Relaxed structures: amorphous Sn69Zn25Ga6 oxide

A learned potential made each cell by melting and quenching, and DFT then relaxed it at 0 K.

A cell of the glass, with its volume free (Ga2O62Sn25Zn9), relaxed in r2SCAN+rVV10:
98
Lattice="10.617 0 0 0 10.617 0 0 0 10.617" pbc="T T T"
Zn 10.473 7.472 0.015
Zn 7.33 9.205 0.068
O 1.709 3.625 0.156
O 5.737 7.478 0.607
O 3.464 5.632 0.794
Zn 9.801 0.84 0.961
O 3.841 10.61 0.989
O 6.515 1.581 1.102
Zn 3.788 3.71 1.07
O 1.846 8.035 1.217
O 9.124 3.055 1.259
O 10.379 5.862 1.279
Sn 7.124 3.568 1.44
O 7.6 5.636 1.414
Sn 0.337 4.008 1.481
O 1.123 10.597 1.503
O 9.658 8.264 1.896
O 6.695 9.464 1.938
Ga 2.494 6.485 2.198
O 5.358 3.919 2.362
O 3.056 2.519 2.496
Sn 5.687 7.818 2.521
Sn 8.973 6.503 2.607
O 9.023 0.658 2.713
Sn 0.702 9.059 2.778
Sn 3.321 0.614 2.9
O 0.442 2.644 2.949
O 1.697 4.891 2.935
Sn 7.033 0.471 2.966
O 4.017 6.953 3.197
O 7.333 2.511 3.34
Ga 9.244 2.482 3.378
O 2.69 9.484 3.49
O 5.157 1.064 3.627
O 8.833 4.487 3.573
O 7.218 7.166 3.7
O 1.418 7.339 3.677
Sn 2.043 3.207 4.14
Sn 5.516 3.066 4.25
O 5.225 8.998 4.213
O 9.549 6.625 4.583
O 0.117 9.477 4.592
O 2.412 1.281 4.795
Sn 3.393 8.13 4.854
O 7.623 10.125 4.898
O 6.056 4.918 5.005
O 9.671 1.778 5.061
O 3.766 3.775 5.105
Sn 7.993 5.3 5.235
Sn 0.756 6.129 5.168
O 0.732 4.074 5.505
Sn 6.668 8.301 5.482
O 2.691 6.327 5.591
Sn 9.512 10.443 5.692
O 6.462 2.248 5.825
O 4.904 7.327 6.131
Sn 4.367 5.385 6.36
O 7.653 6.855 6.462
O 2.506 9.113 6.477
O 8.529 3.924 6.643
Sn 10.198 2.726 6.703
Sn 2.538 0.52 6.753
O 0.456 0.726 7.035
Sn 6.515 0.716 7.02
O 0.234 6.644 7.053
O 4.487 0.806 7.164
O 6.41 9.351 7.155
O 8.607 1.003 7.346
O 9.481 9.115 7.28
O 2.429 2.475 7.449
O 5.437 4.191 7.545
Zn 4.316 2.703 7.905
Zn 8.969 7.221 7.887
Zn 1.406 8.097 7.929
O 3.061 5.222 7.993
Zn 1.006 5.199 8.213
Sn 7.203 3.768 8.305
O 0.181 3.506 8.4
Zn 5.119 8.606 8.455
O 6.467 1.918 8.702
O 8.221 5.392 8.791
Sn 9.793 10.49 8.76
O 5.351 6.65 8.869
O 2.527 0.378 9.065
O 3.278 8.398 9.242
Sn 1.725 2.266 9.336
O 1.329 6.565 9.51
O 0.533 9.093 9.482
Sn 3.41 6.399 9.601
O 5.85 9.984 9.602
O 8.411 7.687 9.849
O 0.07 1.325 9.877
O 3.938 2.538 9.987
O 6.426 4.178 10.238
Sn 6.946 6.247 10.152
Sn 5.208 1.023 10.341
O 8.625 10.53 10.323
Sn 2.248 9.653 10.571

A cell of the glass, with its volume free (Ga2O62Sn25Zn9), relaxed in r2SCAN+rVV10:
98
Lattice="10.6473 0 0 0 10.6473 0 0 0 10.6473" pbc="T T T"
Sn 3.869 8.537 0.065
Sn 0.668 7.264 0.162
O 1.591 1.88 0.329
Sn 8.931 0.183 0.392
O 7.366 3.923 0.518
O 2.823 10.205 0.46
Sn 6.338 5.788 0.631
Ga 3.007 3.076 0.717
O 5.45 9.778 0.721
O 4.676 2.251 0.766
O 0.174 10.153 0.865
O 2.444 7.383 1.051
O 9.649 1.892 1.206
O 5.012 7.288 1.267
O 7.722 6.953 1.501
Zn 4.272 0.551 1.608
O 2.439 4.566 1.783
Zn 6.785 8.659 1.768
O 10.542 7.493 2.006
Sn 0.891 1.117 2.056
Sn 8.614 3.331 2.068
O 10.088 4.803 2.074
O 7.98 10.232 2.098
O 5.18 4.99 2.28
Sn 3.574 6.365 2.525
Ga 9.088 6.375 2.607
O 2.849 1.741 2.651
O 7.767 4.803 3.141
O 3.22 8.358 3.269
O 5.162 0.423 3.399
O 0.352 2.534 3.351
Sn 1.05 4.42 3.383
Zn 1.144 8.353 3.407
O 0.705 10.372 3.449
O 8.135 2.104 3.664
Sn 7.203 0.275 3.797
O 6.304 8.733 3.8
O 1.819 6.279 3.92
Sn 6.008 4.724 4.087
O 8.969 6.844 4.4
Sn 4.462 9.377 4.401
O 2.809 4.051 4.518
O 4.583 6.201 4.479
Sn 3.518 2.114 4.558
O 5.39 2.933 4.668
Zn 9.691 2.479 4.888
O 8.488 9.772 4.946
O 3.09 0.14 5.044
O 10.283 4.322 4.981
Zn 7.594 8.044 5.094
Sn 1.044 0.244 5.34
O 0.868 8.958 5.538
O 6.6 0.703 5.723
O 1.642 2.124 5.73
Sn 3.004 5.726 5.724
O 7.097 4.549 5.802
Sn 8.971 5.502 5.925
O 10.004 1.033 6.165
O 4.783 9.18 6.32
O 4.054 2.141 6.644
Sn 6.155 2.39 6.73
O 7.752 6.964 6.847
O 2.567 7.356 6.825
Sn 8.389 10.542 6.781
O 0.007 6.371 6.891
O 4.549 5.676 7.201
O 2.15 4.64 7.289
Sn 0.785 8.148 7.317
Zn 4.074 0.066 7.403
O 7.904 1.67 7.622
Sn 2.255 2.559 7.636
Zn 4.385 7.838 7.603
O 9.606 8.99 7.624
O 9.049 4.429 7.7
Zn 6.496 5.543 7.678
O 7.09 9.443 7.892
O 2.141 0.532 8.048
O 6.226 3.707 8.224
Zn 9.523 2.27 8.275
Sn 0.147 5.044 8.421
O 5.39 1.261 8.586
O 0.532 3.065 8.573
Sn 8.246 7.86 8.721
O 4.508 9.428 8.945
Sn 3.482 5.229 8.951
O 9.992 0.583 9.285
O 3.185 3.266 9.338
O 3.84 7.097 9.332
O 1.236 8.651 9.293
O 6.821 6.593 9.398
Sn 6.238 10.318 9.531
O 9.792 6.714 9.555
Sn 1.274 0.086 9.843
O 1.503 5.653 9.75
Sn 5.954 2.818 10.001
O 4.951 4.711 10.292
O 7.951 9.187 10.28
O 7.246 1.22 10.425

A cell of the glass, with its volume free (Ga2O62Sn25Zn9), relaxed in r2SCAN+rVV10:
98
Lattice="10.6584 0 0 0 10.6584 0 0 0 10.6584" pbc="T T T"
O 10.626 0.45 0.204
O 6.196 4.872 0.165
O 5.914 8.619 0.413
O 1.345 3.765 0.547
O 4.767 0.679 0.576
O 8.89 7.804 0.642
Sn 9.029 1.561 0.726
O 3.927 3.372 0.674
O 3.553 6.543 0.775
O 7.081 2.333 0.907
O 9.413 5.152 0.983
Zn 7.589 5.708 1.147
Sn 1.114 9.985 1.441
O 3.228 9.31 1.46
Sn 5.646 3.519 1.719
Sn 10.497 6.712 1.74
Sn 7.512 8.847 1.678
Sn 2.719 4.612 1.797
O 8.181 0.077 1.978
O 2.17 0.991 1.959
Sn 4.585 7.83 2.043
O 9.88 2.621 2.211
O 6.692 7.073 2.383
O 0.61 8.385 2.393
Sn 4.073 0.336 2.453
O 7.22 4.361 2.732
O 4.562 4.976 2.675
O 1.38 5.754 2.753
O 5.101 1.993 3.018
O 5.553 9.572 3.01
Sn 0.954 2.099 3.24
O 0.088 0.165 3.28
O 2.531 3.282 3.383
O 8.556 8.642 3.416
O 9.595 6.076 3.464
Sn 8.857 3.762 3.672
O 3.847 7.282 3.755
Sn 8.646 10.637 4.011
O 8.041 1.923 4.264
Sn 7.959 6.909 4.311
O 3.283 10.229 4.252
Zn 6.217 2.384 4.646
O 10.578 3.298 4.564
Sn 4.662 5.649 4.583
Zn 0.878 6.261 4.576
Ga 5.156 9.874 5.037
Zn 3.551 2.52 5.051
O 6.158 6.849 5.143
Sn 1.239 10.037 5.066
O 1.448 1.369 5.181
O 8.168 4.954 5.163
O 1.497 8.048 5.234
O 5.079 3.846 5.292
O 7.137 9.827 5.295
O 5.018 1.078 5.602
O 9.854 10.111 5.56
O 3.387 6.132 6.11
O 8.665 7.379 6.203
O 0.456 5.363 6.278
O 2.407 3.344 6.391
Sn 0.505 2.781 6.49
O 4.743 8.816 6.554
Sn 2.904 8.089 6.724
Sn 9.083 5.356 6.947
Sn 8.464 9.507 6.924
Zn 6.485 6.882 7.02
O 9.294 3.335 7.08
O 1.864 9.834 7.096
O 7.84 0.793 7.237
Zn 5.934 1.236 7.23
Sn 2.293 5.038 7.429
O 10.568 1.266 7.73
O 7.133 5.156 7.677
O 2.039 6.931 8.176
Ga 8.868 1.917 8.297
O 7.389 8.365 8.259
O 9.901 9.25 8.347
O 1.021 3.885 8.523
O 5.179 6.711 8.557
O 6.035 2.659 8.675
O 3.679 4.378 8.757
O 9.564 5.924 8.805
Sn 0.79 10.501 8.796
O 5.451 10.628 8.752
Sn 5.644 4.702 8.932
Sn 5.591 8.612 9.051
O 3.619 8.795 9.187
O 2.286 1.102 9.294
Zn 9.281 7.753 9.391
O 8.115 0.603 9.824
Zn 2.596 2.937 9.836
O 9.318 2.917 9.863
Zn 3.599 10.604 9.899
Sn 10.512 4.567 10.046
Sn 6.259 1.266 10.095
Sn 2.417 7.453 10.082
O 1.271 9.093 10.229
O 0.816 6.406 10.623

A cell of the glass, with its volume free (Ga2O62Sn25Zn9), relaxed in r2SCAN+rVV10:
98
Lattice="10.5917 0 0 0 10.5917 0 0 0 10.5917" pbc="T T T"
O 7.596 5.645 0.032
O 3.475 1.554 0.238
O 7.393 2.722 0.445
O 2.216 3.932 0.466
Zn 0.947 5.635 0.657
O 2.896 6.375 0.725
Sn 6.936 7.484 0.744
Sn 1.469 1.987 0.755
O 5.135 3.751 0.817
Zn 8.645 0.819 0.908
Sn 5.502 1.759 0.988
Sn 0.419 9.061 1.036
O 10.056 2.258 1.202
O 2.505 9.007 1.355
Ga 6.95 4.282 1.577
Sn 3.814 4.92 1.696
O 6.901 0.529 1.805
O 0.505 7.203 1.823
O 5.899 5.903 1.982
O 9.626 10.047 2.097
O 8.337 7.378 2.198
O 5.876 8.569 2.23
O 0.41 4.69 2.308
O 4.425 0.906 2.638
O 1.438 1.341 2.696
O 8.448 4.563 2.801
Zn 2.203 7.494 2.896
Sn 9.918 3.117 2.968
Sn 9.792 6.172 2.964
Zn 2.735 10.416 2.968
O 6.165 3.113 3.155
O 3.172 3.798 3.257
O 3.688 6.374 3.266
Zn 8.73 8.846 3.427
Sn 6.046 10.302 3.413
Zn 0.068 0.249 3.645
Sn 5.454 7.142 3.588
O 1.287 9.107 3.56
O 8.837 1.813 4.052
Sn 4.302 2.386 4.27
O 1.164 6.33 4.298
O 4.838 8.986 4.503
O 9.471 7.315 4.607
O 7.567 9.724 4.615
O 0.285 3.526 4.735
O 3.073 0.594 4.894
O 5.83 1.118 4.865
Sn 2.032 4.656 4.946
Sn 7.203 2.675 4.951
O 6.679 6.71 5.005
Ga 0.648 8.174 5.2
O 10.14 9.828 5.209
O 2.933 3.003 5.663
O 5.492 3.545 5.676
O 8.353 4.214 5.757
Zn 8.395 6.196 5.787
O 2.397 8.564 5.916
O 3.524 5.666 5.992
Sn 3.911 9.822 6.115
Zn 1.822 1.51 6.15
Sn 8.562 10.226 6.393
Zn 6.167 7.582 6.62
Sn 9.948 3.403 6.656
O 7.859 1.528 6.819
O 10.566 1.521 6.816
O 0.704 7.035 6.816
O 1.083 4.312 7.035
Sn 4.714 4.416 7.319
Sn 2.76 7.095 7.279
O 7.126 9.135 7.337
O 4.935 0.326 7.424
O 4.508 8.266 7.393
O 6.077 5.917 7.591
O 8.748 6.545 7.731
O 2.183 0.376 7.795
O 9.981 9.482 7.8
O 3.546 3.018 8.302
O 8.935 3.659 8.447
O 6.28 3.618 8.517
O 3.353 5.558 8.544
Sn 0.246 0.537 8.649
Sn 10.436 7.444 8.556
Sn 7.589 5.211 8.695
Sn 3.747 1.084 8.887
Sn 7.561 2.14 8.938
Sn 1.88 4.173 8.93
O 1.998 8 8.973
Sn 5.95 9.452 8.964
O 1 2.376 9.352
O 0.474 5.598 9.417
O 8.964 0.86 9.487
O 5.929 1.023 9.619
O 4.133 9.825 9.748
O 5.315 7.532 10.031
O 9.918 8.171 10.264
O 7.391 9.106 10.28
Sn 3.417 8.071 10.399
O 0.933 0.093 10.518

A cell of the glass, with its volume free (Ga2O62Sn25Zn9), relaxed in r2SCAN+rVV10:
98
Lattice="10.693 0 0 0 10.693 0 0 0 10.693" pbc="T T T"
O 9.764 6.928 0.022
O 2.357 9.142 0.144
O 10.505 9.736 0.178
O 6.981 3.145 0.347
O 7.385 6.084 0.44
O 1.424 1.442 0.592
O 9.192 1.495 0.583
O 4.872 4.827 0.641
O 10.339 4.134 0.702
O 4.18 2.294 0.845
O 4.689 9.903 1.146
O 7.227 0.023 1.28
O 4.225 7.184 1.425
Sn 8.817 5.149 1.598
Sn 10.657 2.345 1.747
Zn 2.993 1.183 1.837
Sn 7.496 1.927 1.814
Sn 5.96 6.404 1.901
O 1.227 7.842 1.924
Sn 3.157 8.73 1.998
Zn 0.34 9.756 2.149
Sn 4.433 3.75 2.272
Zn 6.151 9.752 2.527
O 8.823 3.255 2.608
O 7.176 5.164 2.827
O 2.339 10.388 2.812
O 9.586 6.34 2.949
O 10.608 0.78 3.016
O 5.88 2.58 2.977
O 6.777 7.951 2.95
O 2.95 2.843 3.192
O 9.454 9.174 3.16
O 4.748 5.42 3.454
Zn 0.693 6.773 3.498
O 0.299 3.382 3.554
O 7.896 1.103 3.734
O 3.136 8.215 4.004
O 5.439 0.014 4.118
O 2.085 5.623 4.11
Sn 8.506 7.69 4.111
Ga 9.255 3.166 4.549
Sn 9.445 10.679 4.525
Sn 1.899 3.695 4.694
Zn 2.299 9.969 4.723
Sn 6.267 1.84 4.818
Zn 6.616 5.052 4.757
Sn 3.728 6.511 4.97
O 10.35 7.342 5.242
O 7.498 3.39 5.274
O 7.963 6.274 5.421
O 8.06 9.334 5.409
O 5.319 7.834 5.617
O 0.515 9.936 5.609
O 9.613 1.625 5.7
O 1.745 2.072 5.918
O 10.238 4.17 5.915
Sn 5.438 9.786 5.86
O 4.629 2.399 5.953
O 5.221 5.41 6.082
O 3.517 10.389 6.194
O 2.853 4.461 6.318
O 6.749 0.764 6.476
Sn 9.432 5.896 6.71
O 3.079 7.137 6.853
Sn 0.367 8.413 6.905
Ga 4.728 3.932 7.141
Sn 0.122 2.452 7.154
Sn 3.175 1.329 7.302
O 0.586 6.463 7.418
Zn 7.858 9.27 7.417
Sn 5.058 7.126 7.626
O 9.219 7.939 7.728
O 5.873 9.306 7.76
Sn 2.184 5.443 7.988
O 6.883 6.677 8.034
O 1.233 1.03 8.138
Sn 7.491 1.712 8.104
O 6.315 3.37 8.234
O 9.237 2.629 8.368
O 0.98 3.85 8.385
O 3.789 2.825 8.5
O 4.191 5.36 8.539
O 8.594 0.047 8.555
O 8.986 5.337 8.57
O 1.023 8.953 8.703
O 3.514 0.129 9.057
O 6.112 0.958 9.51
Zn 10.082 4.089 9.508
Sn 8.161 6.989 9.471
O 4.57 7.898 9.457
Sn 5.18 9.781 9.789
Sn 1.575 10.686 9.805
O 1.964 6.223 9.903
Sn 5.287 2.895 9.981
O 7.354 8.819 10.101
Zn 3.854 6.291 10.382
Sn 0.835 7.768 10.501
Sn 8.607 10.356 10.546

A cell of the glass, with its volume free (Ga2O62Sn25Zn9), relaxed in r2SCAN+rVV10:
98
Lattice="10.7179 0 0 0 10.7179 0 0 0 10.7179" pbc="T T T"
O 8.966 2.081 0.035
O 1.438 2.972 0.103
O 0.558 0.321 0.288
O 8.506 4.673 0.283
O 4.08 2.234 0.416
Sn 10.251 3.75 0.572
O 8.72 9.725 0.67
Sn 2.276 1.22 0.817
Sn 7.185 3.304 0.8
O 3.518 5.238 0.811
Zn 4.21 7.055 0.796
O 5.565 9.81 0.789
O 2.316 7.901 1.103
Sn 7.098 8.567 1.161
Zn 5.411 0.924 1.269
Sn 9.6 0.686 1.389
Zn 4.058 3.712 1.886
O 0.546 4.878 1.917
O 5.806 7.16 1.882
O 7.351 1.439 2.104
O 10.295 2.478 2.208
O 5.96 3.932 2.246
O 10.177 7.851 2.45
O 2.231 0 2.533
O 2.552 2.724 2.669
O 8.627 4.953 2.924
Sn 2.007 8.618 2.939
O 4.717 1.304 3.062
O 7.364 8.858 3.125
O 9.901 0.025 3.209
Ga 0.877 3.373 3.283
Sn 10.296 6.036 3.31
O 3.92 8.638 3.47
O 1.628 6.764 3.749
Ga 6.431 1.212 3.761
Sn 6.963 4.653 3.852
Sn 5.608 7.803 3.866
Sn 9.303 8.879 3.943
Sn 2.964 1.136 4.064
O 5.45 5.819 4.421
O 0.826 9.208 4.472
O 0.467 4.678 4.585
O 1.146 1.963 4.655
O 6.735 2.794 4.655
O 9.123 7.057 4.856
O 5.981 0.009 5.072
Sn 10.243 0.826 5.138
O 8.751 10.206 5.325
O 3.159 10.41 5.542
Sn 1.79 6.059 5.624
O 6.53 8.039 5.599
O 3.73 2.135 5.807
O 9.357 2.458 5.847
O 7.62 4.882 5.807
O 3.275 4.731 5.871
O 3.123 7.541 6.299
Sn 1.744 9.119 6.33
Zn 5.141 5.139 6.402
Sn 7.472 2.944 6.533
Zn 7.237 9.789 6.468
Sn 4.758 0.519 6.587
Sn 7.85 6.787 6.555
O 0.546 7.389 6.649
O 0.47 10.646 6.592
Sn 2.452 3.256 6.956
O 6.958 1.063 7.222
O 0.94 4.805 7.17
Zn 10.251 3.369 7.444
O 5.67 3.463 7.36
O 8.354 8.495 7.493
Zn 4.606 7.598 7.636
O 5.092 9.503 7.56
O 6.1 6.329 7.685
O 1.083 2.249 7.925
O 8.929 5.894 8.066
O 8.503 3.051 8.296
O 2.032 9.612 8.285
Sn 0.126 6.416 8.388
Zn 0.72 0.429 8.495
O 4.405 1.126 8.513
O 3.305 3.932 8.705
O 9.561 0.055 8.831
Sn 7.979 1.21 9.033
Sn 4.995 2.96 9.237
O 2.063 6.599 9.179
O 7.036 10.128 9.335
Sn 8.821 8.959 9.376
Zn 7.387 5.695 9.454
Sn 4.953 9.994 9.544
O 10.667 8.101 9.557
O 4.201 8.061 9.688
O 0.214 4.887 9.753
Sn 2.089 8.561 9.959
O 6.442 1.849 10.234
O 6.033 4.413 10.159
Sn 2.197 4.797 10.175
O 7.67 7.513 10.281
O 3.123 10.386 10.499
